Relaxed surfaces of TiO2 (C2/m)

Miller indices refer to the conventional cell with roughly a = 14.8 Å, b = 3.7 Å, c = 18.0 Å, beta = 97.2°. A slab's termination, or an adsorbate's site, needn't be the most stable one. Unless it was free, the lattice is the bulk crystal's, which may come from another functional.

A (111) slab with NH3 added as an adsorbate (H3NO84Ti42), relaxed in r2SCAN+U with the first 42 atoms held:
130
Lattice="7.6105 0 0 -1.248 18.3314 0 0 0 24.4822" pbc="T T F"
O 0.91 2.383 6.143
O 6.604 12.902 6.088
O 1.831 10.319 6.292
O 4.496 7.73 6.353
O 2.485 18.177 6.366
O 5.231 15.569 6.503
O -0.109 4.992 6.644
O 1.718 13.16 6.682
O 3.564 2.718 6.804
O 6.446 0.256 6.93
Ti 2.025 3.608 6.925
O 4.535 10.687 6.906
Ti 0.182 14.023 6.885
O -0.315 8.1 6.968
O 0.286 15.951 6.966
O 2.388 5.534 7.072
Ti 2.789 11.667 7.107
Ti 4.673 1.232 7.173
Ti 5.54 8.998 7.177
Ti 6.192 16.929 7.238
Ti 0.682 6.51 7.369
Ti 5.83 12.027 7.523
Ti 0.137 1.556 7.581
O 6.114 2.641 7.632
O -0.688 10.456 7.574
O 4.197 13.097 7.559
Ti 0.994 9.519 7.695
Ti 1.659 17.329 7.745
O -0.01 18.315 7.656
Ti 3.725 6.851 7.77
O 2.052 7.905 7.781
O 4.939 5.397 7.931
O 2.778 15.794 7.939
Ti 4.307 14.941 8.013
Ti 6.411 4.461 8.099
O 1.217 3.117 8.498
O -0.637 13.513 8.451
O 2.081 11.034 8.625
O 4.032 0.562 8.687
O 4.915 8.335 8.697
O 5.569 16.342 8.809
O 0 5.941 8.919
O 7.497 1.314 9.623
O 5.556 11.772 9.562
O 3.459 6.697 9.845
O 0.7 9.337 9.759
O 1.366 17.234 9.796
O 4.47 14.458 9.985
O 6.551 4.005 10.082
Ti 1.032 2.731 10.431
Ti -0.887 13.148 10.376
O 3.487 9.706 10.63
Ti 1.788 10.786 10.603
Ti 3.698 0.351 10.657
O 2.466 1.775 10.713
Ti 4.578 8.102 10.688
O 0.55 12.212 10.685
O 4.164 17.604 10.699
O 6.264 7.16 10.842
O -0.629 14.983 10.844
Ti 5.327 16.051 10.804
O 1.444 4.535 10.913
Ti -0.213 5.641 10.904
Ti 6.711 0.599 11.141
O 5.07 1.698 11.13
Ti 4.79 11.048 11.1
O 3.133 12.136 11.068
O 5.914 9.524 11.172
O 1.953 14.917 11.21
O -0.984 17.393 11.246
Ti 0.001 8.575 11.304
Ti 0.727 16.352 11.306
O 4.054 4.457 11.424
Ti 2.803 5.866 11.382
O 1.094 6.975 11.353
Ti 3.382 13.973 11.529
Ti 5.493 3.488 11.682
O 5.651 12.652 11.925
O -0.058 2.236 11.981
O 1.157 9.94 12.142
O 3.85 7.354 12.227
O 1.8 17.808 12.177
O 4.549 15.349 12.343
O 6.654 4.915 12.436
O 6.466 0.294 13.121
O 4.574 10.773 13.101
O -0.331 8.369 13.297
O 0.385 16.114 13.276
O 2.465 5.661 13.36
O 3.108 13.614 13.456
O 5.411 3.064 13.614
Ti 5.832 12.185 13.899
Ti 0.022 1.793 13.962
O -0.232 11.359 14.005
O 1.487 0.841 14.071
O 2.532 8.789 14.239
Ti 0.882 9.822 14.21
Ti 1.476 17.721 14.198
Ti 3.59 7.172 14.288
O 5.91 14.035 14.34
O 3.151 16.636 14.321
O 5.282 6.261 14.359
Ti 4.264 15.074 14.385
O 0.396 3.58 14.485
Ti 6.37 4.691 14.477
Ti 4.517 18.041 14.64
Ti 3.94 10.196 14.675
O 4.069 0.696 14.839
Ti 6.657 7.695 14.813
Ti -0.285 15.499 14.803
Ti 1.811 4.997 14.873
O 4.894 8.569 15.039
O 2.236 11.174 14.975
Ti 2.289 13.108 15.022
O 5.547 16.421 15.044
O 0.068 6.024 15.084
Ti 4.471 2.619 15.243
O 2.945 3.507 15.248
O 0.771 14.003 15.251
O 6.566 1.188 15.445
O 4.911 11.551 15.406
O 0.079 8.988 15.631
O 0.66 16.873 15.607
O 2.785 6.331 15.698
O 3.495 14.196 15.826
O 5.592 3.944 15.93
N 4.43 1.948 17.356
H 5.371 1.603 17.525
H 3.764 1.213 17.568
H 4.268 2.738 17.971

A (111) slab with NH3 added as an adsorbate (H3NO84Ti42), relaxed in r2SCAN+U with the first 42 atoms held:
130
Lattice="7.6105 0 0 -1.248 18.3314 0 0 0 24.4822" pbc="T T F"
O 0.91 2.383 6.143
O 6.604 12.902 6.088
O 1.831 10.319 6.292
O 4.496 7.73 6.353
O 2.485 18.177 6.366
O 5.231 15.569 6.503
O -0.109 4.992 6.644
O 1.718 13.16 6.682
O 3.564 2.718 6.804
O 6.446 0.256 6.93
Ti 2.025 3.608 6.925
O 4.535 10.687 6.906
Ti 0.182 14.023 6.885
O -0.315 8.1 6.968
O 0.286 15.951 6.966
O 2.388 5.534 7.072
Ti 2.789 11.667 7.107
Ti 4.673 1.232 7.173
Ti 5.54 8.998 7.177
Ti 6.192 16.929 7.238
Ti 0.682 6.51 7.369
Ti 5.83 12.027 7.523
Ti 0.137 1.556 7.581
O 6.114 2.641 7.632
O -0.688 10.456 7.574
O 4.197 13.097 7.559
Ti 0.994 9.519 7.695
Ti 1.659 17.329 7.745
O -0.01 18.315 7.656
Ti 3.725 6.851 7.77
O 2.052 7.905 7.781
O 4.939 5.397 7.931
O 2.778 15.794 7.939
Ti 4.307 14.941 8.013
Ti 6.411 4.461 8.099
O 1.217 3.117 8.498
O -0.637 13.513 8.451
O 2.081 11.034 8.625
O 4.032 0.562 8.687
O 4.915 8.335 8.697
O 5.569 16.342 8.809
O 0 5.941 8.919
O 7.497 1.314 9.624
O 5.556 11.772 9.562
O 3.458 6.697 9.845
O 0.699 9.337 9.759
O 1.366 17.234 9.796
O 4.468 14.458 9.985
O 6.55 4.005 10.083
Ti 1.033 2.731 10.432
Ti -0.886 13.147 10.376
O 3.486 9.706 10.63
Ti 1.788 10.785 10.603
Ti 3.699 0.35 10.657
O 2.468 1.775 10.714
Ti 4.577 8.101 10.688
O 0.552 12.211 10.684
O 4.165 17.604 10.699
O 6.263 7.159 10.842
O -0.63 14.982 10.844
Ti 5.327 16.05 10.804
O 1.443 4.535 10.914
Ti -0.215 5.639 10.904
Ti 6.712 0.599 11.142
O 5.071 1.698 11.132
Ti 4.79 11.047 11.1
O 3.133 12.136 11.067
O 5.914 9.523 11.171
O 1.951 14.916 11.211
O -0.983 17.392 11.245
Ti 0.001 8.573 11.304
Ti 0.726 16.352 11.306
O 4.052 4.458 11.423
Ti 2.801 5.867 11.382
O 1.093 6.976 11.352
Ti 3.38 13.973 11.529
Ti 5.491 3.488 11.682
O 5.653 12.65 11.924
O -0.056 2.237 11.982
O 1.156 9.939 12.142
O 3.85 7.354 12.228
O 1.802 17.807 12.176
O 4.547 15.348 12.343
O 6.653 4.916 12.437
O 6.473 0.294 13.122
O 4.573 10.772 13.1
O -0.334 8.369 13.295
O 0.387 16.116 13.276
O 2.459 5.663 13.359
O 3.11 13.612 13.456
O 5.404 3.067 13.614
Ti 5.831 12.185 13.898
Ti 0.031 1.789 13.963
O -0.233 11.359 14.006
O 1.501 0.845 14.071
O 2.529 8.787 14.24
Ti 0.881 9.821 14.209
Ti 1.482 17.717 14.197
Ti 3.587 7.171 14.287
O 5.91 14.033 14.339
O 3.152 16.635 14.324
O 5.278 6.258 14.36
Ti 4.265 15.073 14.385
O 0.392 3.58 14.485
Ti 6.364 4.688 14.477
Ti 4.524 18.043 14.644
Ti 3.938 10.196 14.674
O 4.078 0.698 14.84
Ti 6.654 7.695 14.812
Ti -0.284 15.5 14.804
Ti 1.803 5.001 14.872
O 4.891 8.568 15.038
O 2.234 11.173 14.975
Ti 2.29 13.107 15.021
O 5.549 16.417 15.043
O 0.064 6.024 15.084
Ti 4.46 2.62 15.243
O 2.937 3.505 15.245
O 0.772 14.004 15.25
O 6.585 1.177 15.448
O 4.908 11.551 15.406
O 0.076 8.987 15.63
O 0.662 16.873 15.606
O 2.781 6.328 15.699
O 3.495 14.195 15.826
O 5.586 3.941 15.931
N 4.385 1.966 17.36
H 3.719 1.23 17.568
H 5.32 1.635 17.578
H 4.193 2.767 17.951

A (111) slab with NH3 added as an adsorbate (H3NO84Ti42), relaxed in r2SCAN+U with the first 42 atoms held:
130
Lattice="7.6105 0 0 -1.248 18.3314 0 0 0 24.4822" pbc="T T F"
O 0.91 2.383 6.143
O 6.604 12.902 6.088
O 1.831 10.319 6.292
O 4.496 7.73 6.353
O 2.485 18.177 6.366
O 5.231 15.569 6.503
O -0.109 4.992 6.644
O 1.718 13.16 6.682
O 3.564 2.718 6.804
O 6.446 0.256 6.93
Ti 2.025 3.608 6.925
O 4.535 10.687 6.906
Ti 0.182 14.023 6.885
O -0.315 8.1 6.968
O 0.286 15.951 6.966
O 2.388 5.534 7.072
Ti 2.789 11.667 7.107
Ti 4.673 1.232 7.173
Ti 5.54 8.998 7.177
Ti 6.192 16.929 7.238
Ti 0.682 6.51 7.369
Ti 5.83 12.027 7.523
Ti 0.137 1.556 7.581
O 6.114 2.641 7.632
O -0.688 10.456 7.574
O 4.197 13.097 7.559
Ti 0.994 9.519 7.695
Ti 1.659 17.329 7.745
O -0.01 18.315 7.656
Ti 3.725 6.851 7.77
O 2.052 7.905 7.781
O 4.939 5.397 7.931
O 2.778 15.794 7.939
Ti 4.307 14.941 8.013
Ti 6.411 4.461 8.099
O 1.217 3.117 8.498
O -0.637 13.513 8.451
O 2.081 11.034 8.625
O 4.032 0.562 8.687
O 4.915 8.335 8.697
O 5.569 16.342 8.809
O 0 5.941 8.919
O -0.09 1.314 9.634
O 5.535 11.775 9.551
O 3.419 6.721 9.833
O 0.683 9.337 9.752
O 1.407 17.205 9.808
O 4.512 14.449 10.006
O 6.526 4.013 10.066
Ti 1.068 2.717 10.437
Ti 6.693 13.166 10.369
O 3.446 9.701 10.625
Ti 1.751 10.801 10.6
Ti 3.742 0.339 10.666
O 2.508 1.771 10.715
Ti 4.545 8.097 10.678
O 0.509 12.211 10.678
O 4.215 17.614 10.711
O 6.231 7.152 10.825
O -0.575 14.982 10.842
Ti 5.371 16.062 10.809
O 1.405 4.539 10.923
Ti -0.244 5.636 10.901
O 5.106 1.693 11.138
O 5.883 9.523 11.14
Ti 4.75 11.041 11.071
O 3.101 12.138 11.068
Ti 6.766 0.604 11.172
O 3.996 4.466 11.292
Ti -0.044 8.577 11.286
O 2.027 14.899 11.339
Ti 0.792 16.329 11.322
O -0.935 17.394 11.269
Ti 2.757 5.885 11.374
O 1.059 6.977 11.351
Ti 5.422 3.515 11.609
Ti 3.473 13.945 11.606
O 5.588 12.673 11.914
O 0.009 2.228 11.99
O 1.075 9.958 12.138
O 3.826 7.338 12.221
O 1.878 17.795 12.182
O 6.582 4.905 12.427
O 4.63 15.374 12.356
O 4.508 10.739 13.049
O 6.567 0.341 13.173
O -0.419 8.34 13.269
O 0.474 16.136 13.301
O 2.431 5.637 13.355
O 5.141 3.172 13.529
O 3.4 13.522 13.546
Ti 5.67 12.24 13.892
O 1.752 0.896 14.046
Ti 0.218 1.741 13.967
O -0.474 11.287 14.047
O 2.441 8.756 14.193
Ti 0.765 9.847 14.171
Ti 1.621 17.691 14.237
Ti 3.51 7.156 14.283
O 3.289 16.712 14.314
O 0.314 3.585 14.422
O 5.197 6.221 14.408
O 6.029 14.039 14.386
Ti 4.381 15.124 14.405
Ti 6.289 4.657 14.455
Ti 3.801 10.159 14.57
Ti 4.695 18.087 14.743
Ti 6.576 7.688 14.794
O 2.1 11.142 14.808
Ti -0.161 15.472 14.812
Ti 1.718 5.01 14.874
O 4.237 0.735 15.028
O 4.811 8.577 15.003
Ti 4.325 2.662 15.095
O -0.028 5.997 15.075
O 5.696 16.44 15.058
Ti 2.485 13.073 15.186
O 0.966 13.98 15.203
O 2.787 3.522 15.315
O 4.598 11.652 15.364
O 6.909 1.113 15.48
O 0 8.967 15.613
O 0.8 16.84 15.625
O 2.675 6.358 15.693
O 5.517 3.777 15.894
O 3.621 14.383 15.867
N 2.439 12.408 17.301
H 1.767 11.68 17.514
H 3.374 12.054 17.48
H 2.282 13.199 17.914
